Relaxed structures: amorphous La64Al24Hf6Sc6 oxide

A learned potential made each cell by melting and quenching, and DFT then relaxed it at 0 K.

A cell of the glass, with its volume free (Al10Hf2La26O61Sc2), relaxed in r2SCAN+rVV10:
101
Lattice="11.5293 0 0 0 11.5293 0 0 0 11.5293" pbc="T T T"
O 11.447 0.687 0.204
O 2.282 3.207 0.315
Al 8.977 8.902 0.338
La 4.477 6.706 0.432
O 7.543 7.934 0.612
O 4.907 4.359 0.743
La 8.657 5.909 0.828
La 0.759 6.808 0.916
O 2.748 8.206 0.958
O 4.864 1.376 1.451
Al 3.357 3.918 1.525
O 9.27 10.217 1.489
O 9.359 2.135 1.629
La 0.481 10.449 1.701
O 2.253 0.373 1.776
La 0.074 2.595 1.847
O 2.676 5.539 1.766
La 6.728 9.573 2.102
Al 3.892 0.258 2.365
La 7.064 2.486 2.463
O 5.519 7.2 2.516
O 7.54 4.849 2.687
O 4.566 10.192 2.722
O 9.449 6.883 2.795
O 2.823 3.223 3.11
O 7.082 0.247 3.178
O 1.111 7.312 3.236
O 11.416 0.655 3.286
O 11.284 4.337 3.361
La 3.538 8.202 3.525
Hf 5.914 5.578 3.752
O 1.722 9.854 3.811
La 9.25 0.079 4.003
O 4.035 0.917 4.03
O 5.454 3.555 4.021
Al 9.171 8.089 4.023
O 7.876 9.278 4.078
O 10.555 9.263 4.102
La 1.744 5.219 4.183
Al 3.996 2.648 4.311
Al 0.629 8.583 4.339
O 8.535 2.556 4.517
La 9.322 4.892 4.469
O 4.049 5.87 4.502
La 1.674 0.538 4.867
La 5.643 10.772 5.039
O 4.845 8.647 5.409
O 6.819 5.643 5.481
O 9.289 7.157 5.547
O 0.711 7.871 5.911
O 3.437 2.757 5.996
O 9.308 -0.001 6.429
O 0.647 2.179 6.353
O 2.175 5.237 6.506
O 0.828 10.65 6.518
O 3.612 10.96 6.457
O 6.468 0.546 6.746
La 8.022 2.332 6.719
La 4.653 4.846 6.718
La 10.281 9.188 6.674
O 9.183 4.397 7.153
Sc 1.721 3.482 7.403
O 7.531 8.793 7.518
Al 2.292 10.422 7.497
La 8.043 6.452 7.56
La 5.057 8.461 7.724
O 6.03 3.189 7.809
La 4.485 1.214 7.851
La 1.197 6.919 7.919
La 11.315 0.807 8.056
O 5.7 6.241 8.229
O 2.623 8.899 8.353
La 7.881 10.792 8.429
O 2.195 0.278 8.594
O 0.521 4.84 8.557
O 10.519 7.623 8.572
O 10.656 10.25 8.678
O 5.535 10.539 8.807
O 3.2 3.863 8.869
O 9.179 1.681 9.033
La 10.034 3.944 9.373
O 0.791 2.576 9.456
Al 10.61 8.892 9.879
La 5.963 3.833 10.037
O 4.734 1.637 10.156
Hf 1.672 4.366 10.241
O 8.063 4.991 10.178
O 4.754 8.38 10.337
O 2.199 6.372 10.387
O 9.003 9.766 10.373
Al 5.104 10.105 10.443
Sc 2.585 8.857 10.532
La 2.268 1.03 10.844
O 0.634 9.158 10.817
O 3.499 10.59 10.942
La 9.125 0.671 11.431
O 11.413 4.709 11.395
O 6.314 10.932 11.436
Al 5.697 1.077 11.494
O 7.092 2.137 11.466
O 10.178 7.695 11.46

A cell of the glass, with its volume free (Al9Hf3La25O60Sc2), relaxed in r2SCAN+rVV10:
99
Lattice="11.3559 0 0 0 11.3559 0 0 0 11.3559" pbc="T T T"
Al 10.371 4.914 0.032
La 2.11 2.463 0.196
La 4.357 8.013 0.164
Sc 5.006 0.363 0.346
O 10.288 6.658 0.331
Sc 0.845 7.453 0.361
O 4.846 2.538 0.546
Hf 1.67 10.605 0.559
O 7.101 0.932 0.78
La 7.56 6.1 0.776
O 5.698 9.847 0.795
La 9.344 1.781 0.865
O 7.401 3.574 1.14
O 2.645 6.673 1.136
O 0.091 9.289 1.062
Al 9.869 10.009 1.201
O 8.484 8.98 1.504
O 10.039 4.136 1.568
La 4.212 4.92 1.706
O 5.558 6.874 2.05
O 2.874 9.836 2.043
O 1.317 0.706 2.091
Hf 6.213 2.293 2.233
O 4.948 0.67 2.413
O 9.9 11.242 2.439
O 2.514 3.422 2.47
O 0.603 7.014 2.653
La 0.613 4.638 2.931
La 6.654 10.205 2.946
Al 11.253 0.701 3.14
O 8.077 6.101 3.087
O 5.458 3.788 3.347
La 9.831 7.724 3.4
La 2.554 7.993 3.398
O 10.796 2.369 3.467
La 3.054 0.336 3.698
O 7.537 1.724 3.659
La 8.721 3.966 3.866
O 4.935 8.857 4.116
La 6.202 6.79 4.326
O 3.568 6.084 4.45
O 7.799 8.786 4.453
O 0.505 0.042 4.639
O 10.386 5.747 4.609
O 5.317 0.021 5.035
La 3.67 3.659 5.013
O 10.885 8.881 5.249
O 2.546 9.744 5.244
O 1.099 4.279 5.287
O 2.49 1.712 5.685
Al 0.795 10.011 5.728
La 0.066 2.11 5.827
O 9.188 3.064 5.868
O 6.196 5.061 5.936
Al 0.183 5.696 5.941
Hf 4.6 9.75 5.891
La 7.265 1.324 6.057
Al 3.215 6.386 6.189
O 1.52 6.838 6.457
La 8.823 9.385 6.515
O 4.23 7.767 6.684
O 4.943 2.534 6.778
O 9.23 0.408 6.945
O 3.39 4.855 7.016
Al 5.935 3.932 7.22
O 6.288 9.9 7.229
O 8.149 7.303 7.323
O 10.793 5.386 7.524
O 0.784 10.299 7.474
O 3.763 10.712 7.68
O 7.277 2.91 7.833
La 3.041 1.635 7.899
O 0.653 2.422 8.101
La 9.496 3.489 8.215
La 6.11 7.158 8.219
La 2.292 8.589 8.482
Al 5.246 10.467 8.588
O 5.762 4.755 8.741
La 1.493 5.031 8.739
O 9.335 9.429 8.869
La 10.55 0.106 9.043
La 9.68 7.122 9.15
O 3.463 6.512 9.313
O 5.023 8.979 9.454
O 5.818 0.384 9.649
O 0.679 7.153 9.587
O 3.281 3.615 9.715
Al 4.339 5.042 9.7
O 8.991 1.983 9.957
La 6.687 2.759 10.234
O 9.061 4.855 10.168
O 7.435 7.526 10.245
La 7.538 9.845 10.593
O 2.176 8.988 10.782
O 0.57 0.726 10.92
O 0.598 4.311 10.914
O 3.154 0.359 11.025
O 5.273 5.506 11.115
O 9.473 10.923 11.147

A cell of the glass, with its volume free (Al10Hf2La25O61Sc3), relaxed in r2SCAN+rVV10:
101
Lattice="11.5176 0 0 0 11.5176 0 0 0 11.5176" pbc="T T T"
O 7.062 3.959 0.004
O 0.909 6.709 0.024
O 0.471 3.484 0.226
O 6.925 10.415 0.174
Al 7.368 0.587 0.403
La 9.542 3.389 0.416
La 4.533 10.245 0.647
O 1.357 9.687 0.711
O 8.153 8.093 1.05
O 3.666 3.247 1.109
O 8.913 0.803 1.203
La 10.43 7.593 1.225
O 4.571 5.82 1.266
La 6.905 5.977 1.294
O 6.145 1.143 1.558
O 0.461 0.551 1.744
O 3.12 0.031 2.027
Al 1.573 10.711 2.11
La 1.708 2.493 2.155
Al 4.277 4.446 2.284
O 10.295 9.739 2.276
La 7.942 10.044 2.432
O 9.063 3.771 2.689
O 5.44 9.994 2.874
O 5.715 3.958 3.171
O 2.754 4.542 3.175
La 7.477 2.279 3.344
O 9.649 6.777 3.362
O 6.624 6.89 3.621
O 1.213 10.136 3.722
La 10.768 0.552 3.784
La 4.545 0.548 3.883
O 0.128 2.901 3.939
O 8.592 0.297 4.023
Al 8.201 7.328 4.21
La 4.826 8.343 4.402
O 8.442 9.019 4.441
O 2.314 1.358 4.522
La 10.276 4.749 4.545
Al 2.332 5.465 4.575
O 0.79 6.351 4.586
La 11.111 8.609 4.599
O 3.617 6.501 5.207
O 6.398 1.023 5.283
La 6.251 4.991 5.325
O 4.149 10.347 5.493
Sc 1.204 2.647 5.728
O 8.302 3.629 5.66
O 8.362 6.428 5.7
O 10.917 11.097 5.861
O 2.094 4.395 6.019
La 1.947 10.963 5.972
La 8.26 10.725 6.148
O 5.143 3.216 6.199
O 6.138 8.645 6.317
O 1.043 8.798 6.353
O 10.892 2.998 6.665
O 9.648 8.876 6.855
Al 9.195 7.207 7.019
Al 9.204 3.171 7.13
La 1.595 6.757 7.138
Hf 6.104 1.667 7.203
O 10.741 6.426 7.204
O 1.696 1.561 7.409
O 5.815 5.843 7.469
Sc 4.893 10.174 7.479
Al 6.322 7.508 7.626
O 4.346 0.872 7.655
O 8.315 1.707 7.673
O 6.601 11.163 7.72
La 3.784 4.056 7.878
O 2.893 10.3 8.138
La 11.261 9.845 8.237
O 7.996 7.244 8.329
O 9.329 4.186 8.61
O 5.83 3.123 8.771
O 5.355 8.44 8.796
O 1.168 4.917 9.029
O 0.975 7.993 9.028
Hf 2.84 0.602 9.064
La 0.329 2.678 9.058
O 9.207 10.833 9.212
Al 8.631 0.977 9.279
La 7.248 4.924 9.382
O 3.861 5.865 9.531
La 10.821 6.164 9.605
O 0.906 0.181 9.725
O 2.95 2.682 9.688
Al 4.76 7.288 10.06
O 9.997 1.73 10.153
La 7.931 8.831 10.291
O 7.288 1.295 10.353
O 4.139 0.271 10.55
O 10.328 8.746 10.599
O 6.373 6.86 10.654
Sc 1.74 8.356 10.832
La 5.159 2.397 10.995
O 3.708 8.274 11.062
La 2.418 4.951 11.188
O 9.359 5.703 11.371
La 10.787 11.177 11.444

A cell of the glass, with its volume free (Al9Hf3La25O60Sc2), relaxed in r2SCAN+rVV10:
99
Lattice="11.4795 0 0 0 11.4795 0 0 0 11.4795" pbc="T T T"
O 8.02 4.344 0.274
O 0.575 4.107 0.464
La 2.625 1.174 0.633
O 5.43 7.776 0.726
Hf 4.048 9.419 0.688
Al 6.595 3.424 0.793
O 9.564 6.567 0.927
O 2.298 10.379 1.052
Al 3.652 4.501 1.235
O 4.973 11.186 1.229
La 10.086 0.6 1.258
La 0.477 6.604 1.25
O 10.802 9.59 1.323
O 7.878 10.902 1.345
O 5.407 4.628 1.381
La 8.605 8.553 1.677
O 6.722 2.119 2.031
O 3.227 2.971 1.955
Sc 9.17 4.681 1.954
O 2.553 5.638 2.03
O 0.878 1.06 2.108
O 9.928 2.775 2.212
Al 5.276 7.568 2.45
Sc 6.481 0.185 2.51
O 3.875 8.656 2.658
O 10.959 5.371 2.827
La 0.917 3.387 2.93
O 1.146 7.796 3.161
O 6.617 8.435 3.161
La 0.879 10.329 3.218
O 7.783 4.66 3.327
O 4.81 6.279 3.545
O 9.992 0.047 3.609
Hf 2.735 6.754 3.782
O 9.235 7.835 3.819
La 5.566 3.627 3.88
La 9.257 2.224 4.427
O 6.729 11.095 4.434
O 1.921 2.246 4.743
La 7.24 6.599 4.712
O 1.787 5.417 4.875
La 4.888 9.584 4.92
O 4.777 1.457 5.007
La 10.76 6.318 4.976
La 9.071 9.947 5.046
O 10.834 3.7 5.084
O 2.697 10.908 5.144
O 11.338 9.482 5.204
O 7.194 2.631 5.336
Al 3.093 1.156 5.447
O 3.23 7.897 5.436
O 5.785 4.952 5.771
Hf 6.426 0.949 6.225
O 8.785 5.822 6.175
O 6.026 8.042 6.213
O 8.454 0.472 6.367
La 1.057 3.387 6.561
La 1.642 9.194 6.573
La 4.263 6.249 6.988
O 2.875 1.721 7.144
O 5.339 10.824 7.212
La 7.506 4.117 7.344
O 11.418 7.146 7.428
O 9.095 9.121 7.379
O 2.263 4.997 7.789
O 6.238 2.024 7.89
O 11.129 1.771 8.031
Al 10.533 8.528 8.172
O 2.351 7.638 8.318
La 6.851 8.722 8.344
O 0.047 10.037 8.322
La 9.428 0.015 8.407
Al 1.247 6.326 8.376
O 5.594 4.852 8.547
O 2.939 10.066 8.487
La 1.54 0.636 8.717
Al 4.463 10.911 8.764
O 9.354 4.118 8.85
O 4.839 7.46 8.932
La 4.291 2.981 8.962
O 7.435 10.762 9.198
Al 3.488 8.509 9.373
O 3.978 0.787 9.759
O 1.758 2.8 9.815
O 7.522 7.023 9.761
O 0.671 5.709 9.914
O 10.381 8.205 9.89
La 9.448 6.044 10.128
O 4.862 9.768 10.118
La 10.582 2.812 10.16
O 9.01 1.197 10.566
Al 1.676 4.387 10.581
La 5.683 5.971 10.609
O 0.38 0.393 10.785
La 6.659 0.555 10.831
O 5.809 2.748 10.859
La 0.609 9.563 10.862
O 3.363 4.724 10.969
O 2.729 8.33 10.966

A cell of the glass, with its volume free (Al9Hf2La26O61Sc3), relaxed in r2SCAN+rVV10:
101
Lattice="11.6434 0 0 0 11.6434 0 0 0 11.6434" pbc="T T T"
O 2.302 10.383 0.019
O 10.021 7.78 0.156
Sc 7.139 10.59 0.161
O 9.119 10.887 0.212
Al 7.626 5.215 0.323
La 11.274 9.673 0.489
Al 0.778 1.978 0.747
O 3.892 4.617 0.799
O 5.17 9.773 0.758
La 2.195 6.059 1.024
O 5.223 1.74 1.229
Al 6.664 2.711 1.183
O 2.36 1.455 1.292
O 6.871 6.495 1.274
O 11.351 0.675 1.365
O 8.355 2.188 1.403
O 0.427 3.573 1.427
O 8.975 4.901 1.435
Hf 3.27 9.118 1.353
O 1.406 8.395 1.722
O 4.099 7.367 1.965
O 7.15 11.177 2.053
O 11.337 6.124 2.183
La 8.956 7.357 2.445
La 3.679 3.002 2.477
La 9.238 0.287 2.587
O 6.499 3.762 2.638
Al 0.157 4.547 2.846
O 10.558 9.491 2.804
O 3.383 10.297 2.911
Hf 8.506 3.859 3.165
La 1.382 11.566 3.177
La 5.697 6.045 3.347
La 5.727 10.256 3.387
O 1.764 4.993 3.509
O 6.889 8.174 3.512
La 0.507 7.695 3.725
O 10.543 4.026 3.946
O 8.061 5.578 4.033
O 2.394 1.649 4.149
O 8.527 2.099 4.242
O 11.05 0.389 4.321
O 4.235 3.384 4.887
O 9.866 7.726 4.863
O 7.79 10.655 4.864
O 4.95 0.433 5.08
O 1.248 9.542 5.079
Al 3.743 1.732 5.287
La 10.202 10.14 5.33
O 5.43 6.718 5.568
La 10.588 2.322 5.674
La 7.181 0.993 5.826
La 7.365 8.159 5.825
La 2.347 4.485 5.852
O 0.967 6.852 6.147
La 10.11 5.823 6.375
Al 1.217 8.585 6.549
O 9.522 0.424 6.62
O 9.099 3.825 6.779
O 3.04 1.501 6.871
O 0.616 3.494 6.884
O 5.63 9.157 7.188
La 3.763 10.935 7.196
O 11.399 9.282 7.309
O 8.275 6.772 7.484
La 4.571 7.018 7.602
O 2.547 8.559 7.731
O 5.956 0.274 7.824
O 3.058 5.206 7.998
O 8.324 9.959 8.057
Al 9.165 11.495 8.218
O 1.713 11.114 8.604
La 1.479 1.942 8.679
Al 0.187 10.245 8.715
O 6.077 2.974 8.838
La 7.921 4.448 8.761
O 10.679 6.187 8.835
Sc 6.356 10.118 8.798
O 8.305 1.221 8.901
La 1.249 6.54 8.878
Al 6.557 1.344 9.101
O 10.6 11.363 9.209
O 5.525 6.078 9.439
O 4.33 10.214 9.418
La 9.145 7.96 9.505
O 3.352 2.041 9.902
O 0.479 8.954 9.888
Sc 2.565 9.415 9.905
La 4.4 4.103 10.111
O 9.449 3.622 10.269
O 7.073 9.035 10.396
O 6.375 0.282 10.505
O 8.213 6.062 10.546
O 0.334 2.055 10.703
O 1.313 5.319 10.705
La 9.691 1.484 10.927
O 3.146 7.788 10.951
La 10.647 5.217 11.316
La 5.56 7.505 11.319
La 4.003 0.426 11.393
O 6.636 3.863 11.473

A cell of the glass, with its volume free (Al10Hf2La26O61Sc2), relaxed in r2SCAN+rVV10:
101
Lattice="11.484 0 0 0 11.484 0 0 0 11.484" pbc="T T T"
O 7.008 10.243 0.022
O 2.934 0.237 0.215
O 8.099 3.229 0.202
O 2.236 6.844 0.22
O 9.962 6.574 0.405
La 8.198 0.761 0.645
O 6.168 7.074 0.881
O 3.968 9.088 0.933
O 10.428 11.303 1.041
Al 10.281 9.574 1.31
La 5.145 11.221 1.298
O 3.108 2.791 1.362
O 10.648 4.157 1.355
Al 4.44 3.989 1.474
Al 7.691 3.809 1.796
La 1.417 5.047 1.755
Al 9.813 5.648 1.86
O 0.158 8.853 2.123
O 8.798 9.009 2.069
La 2.018 10.2 2.065
La 11.008 1.855 2.2
O 5.972 3.499 2.182
O 8.131 5.425 2.339
O 6.941 0.303 2.561
O 3.623 5.121 2.552
La 4.665 7.305 2.642
O 8.602 2.829 2.962
O 3.736 11.358 3.236
O 1.049 0.565 3.322
O 10.669 6.019 3.391
O 2.795 8.442 3.539
O 0.784 3.525 3.59
O 9.605 0.412 3.732
O 5.996 8.824 3.919
La 7.947 10.222 3.86
La 2.748 2.012 4.009
Al 8.772 1.801 4.341
La 0.248 8.025 4.427
La 7.883 6.81 4.495
La 6.214 3.728 4.57
O 5.688 5.936 4.555
Sc 10.568 4.278 4.709
La 4.116 9.821 5.04
O 9.927 9.454 5.117
O 8.384 4.726 5.344
O 7.363 1.67 5.367
O 10.074 2.369 5.385
O 4.138 3.373 5.416
La 11.422 0.036 5.452
O 1.661 9.944 5.751
O 4.663 0.46 5.93
O 1.573 6.971 6.018
La 3.547 5.612 6.066
O 1.493 1.815 6.211
O 10.03 6.953 6.276
Al 6.309 0.72 6.426
O 11.361 4.521 6.457
O 7.263 7.2 6.792
O 7.359 10.85 6.818
O 4.336 8.094 7.001
Al 0.732 3.139 7.189
La 9.217 9.088 7.323
Sc 0.164 6.377 7.385
La 9.001 1.659 7.616
O 10.375 11.209 7.579
La 3.491 1.723 7.657
O 2.246 3.966 7.655
La 8.601 5.446 7.675
La 2.161 8.859 7.752
O 6.16 1.646 7.948
O 4.929 5.475 7.893
Hf 5.809 7.341 8.171
O 11.314 8.49 8.275
O 11.114 2.534 8.438
O 1.759 6.759 8.708
O 8.399 3.52 8.847
O 4.134 10.755 8.941
O 10.517 5.747 9.049
O 7.155 8.713 9.03
La 6.462 10.936 9.309
O 1.835 0.676 9.387
La 3.026 5.115 9.594
O 6.872 6.078 9.719
O 8.809 0.652 9.796
O 3.687 2.729 9.792
La 6.321 3.149 9.939
La 11.022 11.382 9.926
O 4.479 7.329 10.079
Al 2.883 10.942 10.116
O 2.139 9.331 10.326
La 10.363 3.772 10.428
La 0.126 7.454 10.47
O 1.442 4.107 11.011
Al 5.646 6.253 10.961
O 10.196 9.25 11.005
O 6.047 1.208 11.061
Hf 2.214 2.146 11.055
Al 3.267 8.147 11.127
O 0.212 1.801 11.355
O 4.877 4.733 11.39
La 7.99 8.125 11.357
